Relaxed surfaces of HfPdGa (P-62m)

Miller indices refer to the conventional cell with roughly a = 7.2 Å, c = 3.4 Å. A slab's termination, or an adsorbate's site, needn't be the most stable one. Unless it was free, the lattice is the bulk crystal's, which may come from another functional.

A (11-21) slab (15 Ga, 15 Hf and 15 Pd atoms), relaxed in r2SCAN with the first 13 atoms held:
45
Lattice="7.9509 0 0 -1.715 7.7638 0 0 0 26.1966" pbc="T T F"
Pd 5.482 0.226 11.232
Pd -0.961 5.402 11.232
Pd 3.014 3.752 12.476
Ga 1.397 1.739 12.566
Hf 5.796 7.216 12.995
Ga 5.495 4.188 13.053
Ga 2.904 6.268 13.053
Hf 4.289 1.422 13.461
Hf 0.464 4.495 13.461
Pd 6.989 2.103 13.72
Pd 0.546 7.278 13.72
Pd 4.521 5.629 14.964
Ga 2.904 3.615 15.054
Pd 0.216 0.269 7.79
Ga 4.816 5.996 7.772
Ga 2.781 0.624 7.992
Ga 0.009 2.85 7.992
Hf 2.823 3.515 8.185
Hf 5.529 0.912 8.474
Hf -0.302 5.596 8.474
Pd 5.594 3.685 8.797
Pd 2.392 6.257 8.797
Pd 1.465 1.824 10.012
Ga 6.106 7.602 10.172
Ga 3.973 2.299 10.528
Ga 1.388 4.376 10.528
Hf 4.253 5.295 10.544
Hf 6.912 2.609 10.986
Hf 1.057 7.313 10.986
Ga 6.107 0.368 15.501
Hf 1.024 1.275 15.532
Ga -0.958 6.043 15.501
Hf 5.753 3.268 16.015
Hf 1.95 6.322 16.015
Pd 3.7 1.314 16.122
Pd 0.485 3.897 16.122
Pd 6.019 7.494 17.429
Hf 2.66 3.312 17.797
Ga 4.463 5.557 17.917
Ga 2.181 0.378 18.217
Hf 5.157 0.552 18.221
Ga -0.101 2.211 18.217
Hf -0.573 5.155 18.221
Pd 5.417 3.231 18.616
Pd 1.987 5.986 18.616

A (11-21) slab (30 Ga, 30 Hf and 30 Pd atoms), relaxed in r2SCAN with the first 32 atoms held:
90
Lattice="7.9509 0 0 3.4299 15.5275 0 0 0 27.4407" pbc="T T F"
Pd 4.729 4.011 12.476
Pd 6.444 11.775 12.476
Ga 3.112 6.025 12.566
Ga 4.827 13.788 12.566
Hf 7.511 0.548 12.995
Hf 9.226 8.311 12.995
Ga 4.619 1.495 13.053
Ga 7.209 3.576 13.053
Ga 6.334 9.259 13.053
Ga 8.924 11.34 13.053
Hf 2.179 3.269 13.461
Hf 6.004 6.341 13.461
Hf 3.894 11.033 13.461
Hf 7.719 14.105 13.461
Pd 2.26 0.485 13.72
Pd 8.704 5.661 13.72
Pd 3.975 8.249 13.72
Pd 10.419 13.425 13.72
Pd 6.236 2.135 14.964
Pd 7.951 9.899 14.964
Ga 4.619 4.148 15.054
Ga 6.334 11.912 15.054
Ga 0.766 1.7 15.542
Hf 2.782 6.435 15.483
Ga 7.841 7.383 15.542
Ga 2.481 9.464 15.542
Hf 4.497 14.199 15.483
Ga 9.556 15.147 15.542
Hf 3.686 1.393 15.949
Hf 7.511 4.465 15.949
Hf 5.401 9.156 15.949
Hf 9.226 12.229 15.949
Ga 6.54 1.801 7.769
Ga 8.244 9.481 7.84
Pd 3.628 15.271 7.784
Ga 3.381 12.713 7.985
Ga 6.185 14.924 7.982
Ga 1.854 4.916 8.12
Ga 4.457 7.054 8.105
Hf 4.613 4.212 8.199
Hf 6.199 12.032 8.197
Hf 1.456 2.145 8.398
Hf 8.938 14.611 8.426
Hf 7.22 6.869 8.461
Hf 3.078 9.988 8.477
Pd 4.127 1.491 8.814
Pd 7.388 4.092 8.79
Pd 5.749 9.258 8.785
Pd 8.977 11.867 8.808
Pd 3.138 6.019 10.049
Ga 9.481 7.992 9.975
Pd 4.83 13.759 10.004
Ga 7.767 0.225 10.157
Ga 3.084 3.443 10.501
Ga 5.656 5.495 10.507
Hf 7.639 10.265 10.546
Ga 4.79 11.207 10.519
Ga 7.336 13.267 10.517
Hf 5.944 2.52 10.569
Hf 2.689 0.512 11.003
Hf 8.598 5.255 10.997
Hf 4.41 8.282 10.991
Hf 10.283 12.999 10.999
Pd 0.719 2.48 11.073
Pd 7.111 7.596 11.121
Pd 2.427 10.215 11.143
Pd 8.81 15.361 11.101
Pd 2.233 3.824 16.128
Pd 5.45 6.417 16.12
Pd 3.943 11.59 16.145
Pd 7.165 14.169 16.15
Pd 7.781 0.211 17.442
Pd 9.5 7.967 17.441
Hf 4.42 4.429 17.788
Hf 6.143 12.123 17.807
Ga 6.223 2.177 17.86
Ga 7.935 9.895 17.875
Hf 1.167 2.587 18.229
Ga 1.649 5.505 18.211
Hf 6.9 7.167 18.227
Ga 3.937 7.339 18.22
Hf 2.871 10.309 18.239
Ga 3.253 13.275 18.201
Hf 8.631 14.964 18.243
Ga 5.669 15.223 18.189
Pd 3.762 1.786 18.574
Pd 7.162 4.497 18.585
Pd 5.452 9.49 18.589
Pd 8.843 12.23 18.582
Pd 5.202 13.347 19.757

A (10-11) slab (12 Ga, 12 Hf and 12 Pd atoms), relaxed in r2SCAN with the first 14 atoms held:
36
Lattice="7.1579 0 0 3.5789 7.0999 0 0 0 26.7739" pbc="T T F"
Ga 9.778 6.493 11.332
Pd 7.158 6.14 11.53
Hf 4.325 1.688 12.033
Pd 7.158 1.688 12.033
Pd 3.579 4.336 12.537
Ga 6.199 3.982 12.734
Hf 4.995 6.646 13.229
Ga 1.918 2.531 13.544
Hf 8.574 5.517 13.859
Ga 6.199 1.081 14.354
Pd 3.579 0.727 14.552
Hf 4.325 3.375 15.056
Pd 7.158 3.375 15.056
Pd 3.579 6.023 15.559
Ga 5.604 6.493 7.76
Hf 1.479 2.184 8.096
Ga 2.677 4.871 8.361
Pd 7.261 4.551 8.565
Hf 4.357 0.058 9.05
Pd 7.084 0.062 9.033
Ga 6.129 2.379 9.494
Pd 3.572 2.696 9.62
Hf 4.985 4.956 10.143
Ga 1.923 0.811 10.542
Hf 8.518 3.848 10.85
Ga 6.218 5.68 15.73
Hf 1.38 1.235 16.222
Ga 9.103 4.266 16.548
Hf 4.995 0.151 16.919
Pd 3.546 2.42 17.564
Ga 6.099 2.772 17.586
Hf 4.422 5.084 17.948
Pd 7.212 5.071 18.064
Pd 7.276 0.582 18.466
Ga 2.677 0.181 18.748
Hf 8.543 2.903 18.948

A (30-32) slab (24 Ga, 24 Hf and 24 Pd atoms), relaxed in r2SCAN:
72
Lattice="7.1579 0 0 0 16.1723 0 0 0 24.8077" pbc="T T F"
Ga 2.672 2.506 7.549
Ga 2.707 7.248 7.651
Hf 1.458 15.843 7.786
Pd 0.159 2.16 7.866
Hf 0.86 4.88 7.908
Pd 3.541 4.821 7.973
Pd 0.09 7.571 8.002
Ga 1.9 12.958 7.956
Hf 1.703 9.762 8.278
Ga 6.211 11.539 8.775
Hf 4.886 8.828 8.865
Ga 6.054 0.144 8.959
Ga 5.578 5.867 8.959
Hf 4.315 13.989 9.019
Pd 7.029 13.957 9.141
Pd 3.527 0.55 9.171
Pd 3.619 11.35 9.234
Hf 5.033 2.845 9.307
Hf 1.309 1.81 10.193
Ga 2.592 4.493 10.256
Pd 3.553 6.835 10.289
Pd 0.008 9.542 10.294
Pd 7.151 4.229 10.392
Ga 1.926 14.963 10.39
Hf 0.735 6.905 10.487
Hf 1.257 11.99 10.697
Ga 2.706 9.262 10.813
Hf 5.091 11.011 11.53
Pd 3.555 13.323 11.537
Ga 6.127 13.704 11.514
Pd 7.091 16.064 11.579
Pd 3.567 2.576 11.66
Ga 5.388 8.074 11.729
Hf 4.27 16.07 11.761
Hf 4.978 5.064 11.929
Ga 6.193 2.314 12.037
Ga 2.615 6.884 12.771
Hf 1.4 4.133 12.878
Hf 0.691 9.3 13.047
Ga 1.809 1.124 13.079
Pd 7.146 6.622 13.148
Pd 3.512 9.306 13.228
Ga 2.548 11.666 13.293
Pd 7.134 12.047 13.271
Hf 1.512 14.359 13.278
Ga 6.285 16.108 13.995
Hf 4.836 13.379 14.11
Hf 4.314 2.292 14.321
Pd 3.572 4.969 14.416
Ga 5.505 10.406 14.417
Pd 7.132 2.362 14.519
Pd 3.587 15.828 14.514
Ga 6.171 4.704 14.552
Hf 4.888 7.388 14.614
Hf 1.454 6.353 15.501
Pd 7.106 8.648 15.637
Pd 0.04 14.02 15.573
Pd 3.45 11.413 15.667
Ga 1.999 3.33 15.849
Ga 2.475 9.054 15.849
Hf 0.736 11.381 15.789
Hf 1.307 0.369 15.943
Ga 2.632 13.831 16.033
Hf 5.282 15.607 16.53
Pd 3.669 1.626 16.805
Pd 7.12 4.377 16.834
Hf 4.439 4.317 16.9
Pd 3.738 7.037 16.942
Ga 5.479 12.412 16.852
Hf 5.037 9.527 17.022
Ga 6.286 1.95 17.156
Ga 6.251 6.692 17.259

A (10-10) slab (9 Ga, 9 Hf and 9 Pd atoms), relaxed in r2SCAN with the first 13 atoms held:
27
Lattice="3.4615 0 0 0 7.1579 0 0 0 31.9354" pbc="T T F"
Ga 1.731 4.538 12.038
Ga 1.731 1.661 13.699
Pd 0 3.579 13.699
Hf 0 6.412 13.699
Ga 1.731 4.538 15.36
Pd 1.731 0 15.765
Hf 0 2.163 16.152
Hf 0 5.741 17.445
Pd 1.731 3.579 17.831
Ga 1.731 0.959 18.236
Pd 0 0 19.898
Hf 0 2.833 19.898
Ga 1.731 5.24 19.898
Ga 1.731 5.12 7.271
Hf 0 2.954 7.645
Pd 0 7.035 7.572
Ga 1.731 1.002 9.08
Pd 1.731 3.606 9.612
Hf 0 5.766 9.911
Hf 0 2.151 11.241
Pd 1.731 7.157 11.602
Ga 1.731 0.93 21.574
Pd 1.731 3.535 21.881
Hf 0 5.683 22.415
Hf 0 2.161 23.611
Pd 1.731 7.067 24.001
Ga 1.731 4.358 24.46

A (11-21) slab (9 Ga, 9 Hf and 9 Pd atoms), relaxed in r2SCAN with the first 9 atoms held:
27
Lattice="7.9509 0 0 -1.715 7.7638 0 0 0 21.2203" pbc="T T F"
Pd 1.507 1.876 9.988
Ga 6.126 7.627 10.078
Hf 4.289 5.34 10.507
Ga 3.988 2.311 10.565
Ga 1.397 4.392 10.565
Hf 6.908 2.619 10.973
Hf 1.067 7.31 10.973
Pd 5.482 0.226 11.232
Pd -0.961 5.402 11.232
Pd 0.21 0.262 7.713
Ga 4.82 6.001 7.762
Ga 2.751 0.572 7.945
Ga -0.035 2.81 7.945
Hf 2.794 3.478 8.196
Hf 5.495 0.896 8.469
Hf -0.31 5.558 8.469
Pd 5.565 3.658 8.779
Pd 2.371 6.223 8.779
Pd 3.062 3.813 12.497
Ga 1.488 1.852 12.85
Hf 5.928 7.38 12.856
Ga 5.453 4.428 13.235
Ga 3.148 6.279 13.235
Hf 4.383 1.461 13.281
Hf 0.481 4.595 13.281
Pd 6.962 2.275 13.597
Pd 0.72 7.289 13.597

A (11-21) slab (9 Ga, 9 Hf and 9 Pd atoms), relaxed in r2SCAN with the first 13 atoms held:
27
Lattice="7.9509 0 0 -1.715 7.7638 0 0 0 21.2203" pbc="T T F"
Pd 6.962 2.275 6.374
Pd 0.72 7.289 6.374
Hf 4.383 1.461 6.689
Ga 5.453 4.428 6.735
Hf 0.481 4.595 6.689
Ga 3.148 6.279 6.735
Ga 1.488 1.852 7.12
Hf 5.928 7.38 7.114
Pd 3.062 3.813 7.473
Pd 5.482 0.226 8.738
Pd -0.961 5.402 8.738
Hf 6.908 2.619 8.997
Hf 1.067 7.31 8.997
Hf 4.265 5.309 9.345
Ga 3.995 2.325 9.448
Ga 1.408 4.402 9.448
Pd 1.482 1.846 9.826
Ga 6.124 7.624 9.875
Pd 5.592 3.699 11.162
Pd 2.406 6.258 11.162
Hf 5.525 0.927 11.51
Hf -0.287 5.595 11.51
Hf 2.807 3.494 11.741
Ga 2.767 0.612 11.956
Ga 0.001 2.834 11.956
Ga 4.826 6.008 12.137
Pd 0.233 0.291 12.226

A (11-21) slab with H added as an adsorbate (9 Ga, 1 H, 9 Hf and 9 Pd atoms), relaxed in r2SCAN with the first 14 atoms held:
28
Lattice="7.9509 0 0 -1.715 7.7638 0 0 0 21.2203" pbc="T T F"
Pd 0.21 0.262 6.463
Ga 4.82 6.001 6.512
Ga 2.751 0.572 6.695
Ga -0.035 2.81 6.695
Hf 2.794 3.478 6.946
Hf 5.495 0.896 7.219
Hf -0.31 5.558 7.219
Pd 5.565 3.658 7.529
Pd 2.371 6.223 7.529
Pd 1.507 1.876 8.738
Ga 6.126 7.627 8.828
Ga 3.988 2.311 9.315
Ga 1.397 4.392 9.315
Hf 4.289 5.34 9.257
Hf 6.952 2.57 9.737
Pd 5.474 0.208 9.842
Pd -0.989 5.351 9.801
Hf 1.045 7.326 9.763
Pd 3.01 3.839 11.244
Ga 1.506 1.866 11.648
Hf 6.008 7.321 11.627
Ga 5.428 4.353 11.869
Hf 4.452 1.443 11.967
Hf 0.386 4.692 12.006
Ga 3.17 6.32 11.962
Pd 7.004 2.28 12.35
Pd 0.795 7.357 12.447
H -0.645 6.286 12.996

A (11-21) slab with H added as an adsorbate (9 Ga, 1 H, 9 Hf and 9 Pd atoms), relaxed in r2SCAN with the first 13 atoms held:
28
Lattice="7.9509 0 0 -1.715 7.7638 0 0 0 21.2203" pbc="T T F"
Pd 6.962 2.275 6.374
Pd 0.72 7.289 6.374
Hf 4.383 1.461 6.689
Ga 5.453 4.428 6.735
Hf 0.481 4.595 6.689
Ga 3.148 6.279 6.735
Ga 1.488 1.852 7.12
Hf 5.928 7.38 7.114
Pd 3.062 3.813 7.473
Pd 5.482 0.226 8.738
Pd -0.961 5.402 8.738
Hf 6.908 2.619 8.997
Hf 1.067 7.31 8.997
Hf 4.276 5.313 9.344
Ga 1.425 4.425 9.419
Ga 3.989 2.333 9.453
Pd 1.486 1.863 9.804
Ga 6.147 7.627 9.881
Pd 5.557 3.684 11.162
Pd 2.431 6.258 11.221
Hf 5.5 0.897 11.467
Hf -0.23 5.488 11.534
Hf 2.72 3.466 11.775
Ga 2.744 0.613 11.942
Ga -0.084 2.683 11.924
Ga 4.881 5.989 12.124
Pd 0.259 0.201 12.246
H 1.561 5.04 12.49

A (11-21) slab (9 Ga, 9 Hf and 9 Pd atoms), relaxed in r2SCAN with the first 14 atoms held:
27
Lattice="7.9509 0 0 -1.715 7.7638 0 0 0 21.2203" pbc="T T F"
Pd 0.21 0.262 6.463
Ga 4.82 6.001 6.512
Ga 2.751 0.572 6.695
Ga -0.035 2.81 6.695
Hf 2.794 3.478 6.946
Hf 5.495 0.896 7.219
Hf -0.31 5.558 7.219
Pd 5.565 3.658 7.529
Pd 2.371 6.223 7.529
Pd 1.507 1.876 8.738
Ga 6.126 7.627 8.828
Ga 3.988 2.311 9.315
Ga 1.397 4.392 9.315
Hf 4.289 5.34 9.257
Pd 5.458 0.207 9.833
Hf 6.932 2.6 9.765
Pd -0.975 5.373 9.832
Hf 1.045 7.328 9.768
Pd 3.085 3.84 11.254
Ga 1.516 1.885 11.604
Hf 5.938 7.39 11.585
Hf 4.459 1.454 11.98
Ga 5.484 4.458 11.965
Hf 0.458 4.667 11.98
Ga 3.173 6.317 11.966
Pd 7 2.303 12.381
Pd 0.74 7.329 12.383
